Relaxed crystal structures

CaH2 (Pnma), relaxed in r2SCANh:
{"group": "Pnma", "cell": {"a": 5.888, "b": 3.555, "c": 6.759}, "sites": [["Ca", "4c", 0.2391, 0.25, 0.1112], ["H", "4c", 0.3557, 0.25, 0.4279], ["H", "4c", 0.4737, 0.25, 0.8238]]}

Ca2H3Br (P-3m1), relaxed in r2SCANh:
{"group": "P-3m1", "cell": {"a": 3.894, "c": 6.854}, "sites": [["Ca", "2d", "1/3", "2/3", 0.315], ["Br", "1a", 0, 0, 0], ["H", "1b", 0, 0, 0.5], ["H", "2d", "1/3", "2/3", 0.6494]]}

Ca2YH7 (P-3m1), relaxed in r2SCANh:
{"group": "P-3m1", "cell": {"a": 3.779, "c": 9.552}, "sites": [["Y", "1a", 0, 0, 0], ["Ca", "2d", "1/3", "2/3", 0.3633], ["H", "1b", 0, 0, 0.5], ["H", "2d", "1/3", "2/3", 0.6063], ["H", "2d", "1/3", "2/3", 0.0473], ["H", "2c", 0, 0, 0.2254]]}

Ca2YH7 (I4/mmm), relaxed in r2SCANh:
{"group": "I4/mmm", "cell": {"a": 3.675, "c": 16.344}, "sites": [["Y", "2a", 0, 0, 0], ["Ca", "4e", 0, 0, 0.3345], ["H", "2b", 0, 0, 0.5], ["H", "8g", 0, 0.5, 0.0851], ["H", "4d", 0, 0.5, 0.25]]}

Ca2YH7 (Imm2), relaxed in r2SCAN:
{"group": "Imm2", "cell": {"a": 3.668, "b": 16.331, "c": 3.713}, "sites": [["Y", "2a", 0, 0, 0], ["Ca", "4d", 0, 0.3344, 0.036], ["H", "2b", 0, 0.5, 0.0909], ["H", "4d", 0, 0.4143, 0.5395], ["H", "4d", 0, 0.0847, 0.5294], ["H", "4d", 0, 0.2502, 0.5357]]}

Ca2AuH3 (P-3m1), relaxed in r2SCAN:
{"group": "P-3m1", "cell": {"a": 3.858, "c": 6.967}, "sites": [["Ca", "2d", "1/3", "2/3", 0.3172], ["Au", "1a", 0, 0, 0], ["H", "1b", 0, 0, 0.5], ["H", "2d", "1/3", "2/3", 0.6523]]}

Ca2LaH7 (P3m1), relaxed in r2SCANh:
{"group": "P3m1", "cell": {"a": 3.886, "c": 9.58}, "sites": [["La", "1a", 0, 0, 0], ["Ca", "1b", "1/3", "2/3", 0.3189], ["Ca", "1c", "2/3", "1/3", 0.6438], ["H", "1c", "2/3", "1/3", 0.1154], ["H", "1b", "1/3", "2/3", 0.0577], ["H", "1a", 0, 0, 0.2491], ["H", "1c", "2/3", "1/3", 0.4074], ["H", "1b", "1/3", "2/3", 0.5682], ["H", "1a", 0, 0, 0.7366], ["H", "1c", "2/3", "1/3", 0.8853]]}

Ca2YH7 (P3m1), relaxed in r2SCAN:
{"group": "P3m1", "cell": {"a": 3.731, "c": 9.341}, "sites": [["Y", "1a", 0, 0, 0], ["Ca", "1b", "1/3", "2/3", 0.3114], ["Ca", "1c", "2/3", "1/3", 0.6521], ["H", "1c", "2/3", "1/3", 0.1201], ["H", "1b", "1/3", "2/3", 0.0258], ["H", "1a", 0, 0, 0.2372], ["H", "1c", "2/3", "1/3", 0.4077], ["H", "1b", "1/3", "2/3", 0.5702], ["H", "1a", 0, 0, 0.7519], ["H", "1c", "2/3", "1/3", 0.8977]]}

Ca2LuH7 (P3m1), relaxed in r2SCANh:
{"group": "P3m1", "cell": {"a": 3.67, "c": 9.252}, "sites": [["Lu", "1a", 0, 0, 0], ["Ca", "1b", "1/3", "2/3", 0.308], ["Ca", "1c", "2/3", "1/3", 0.6557], ["H", "1c", "2/3", "1/3", 0.1203], ["H", "1b", "1/3", "2/3", 0.02], ["H", "1a", 0, 0, 0.2309], ["H", "1c", "2/3", "1/3", 0.4077], ["H", "1b", "1/3", "2/3", 0.5715], ["H", "1a", 0, 0, 0.759], ["H", "1c", "2/3", "1/3", 0.9014]]}

Ca2LaH7 (Imm2), relaxed in r2SCANh:
{"group": "Imm2", "cell": {"a": 3.803, "b": 5.596, "c": 11.632}, "sites": [["La", "2a", 0, 0, 0], ["Ca", "2a", 0, 0, 0.3059], ["Ca", "2a", 0, 0, 0.6564], ["H", "2b", 0, 0.5, 0.631], ["H", "4d", 0, 0.2298, 0.4786], ["H", "4d", 0, 0.2755, 0.1545], ["H", "4d", 0, 0.2407, 0.8254]]}

Ca2LaH7 (R3m), relaxed in r2SCANh:
{"group": "R3m", "cell": {"a": 3.89, "c": 29.054}, "sites": [["La", "3a", 0, 0, 0], ["Ca", "3a", 0, 0, 0.7823], ["Ca", "3a", 0, 0, 0.5528], ["H", "3a", 0, 0, 0.7045], ["H", "3a", 0, 0, 0.6303], ["H", "3a", 0, 0, 0.3246], ["H", "3a", 0, 0, 0.0848], ["H", "3a", 0, 0, 0.472], ["H", "3a", 0, 0, 0.9119], ["H", "3a", 0, 0, 0.1884]]}
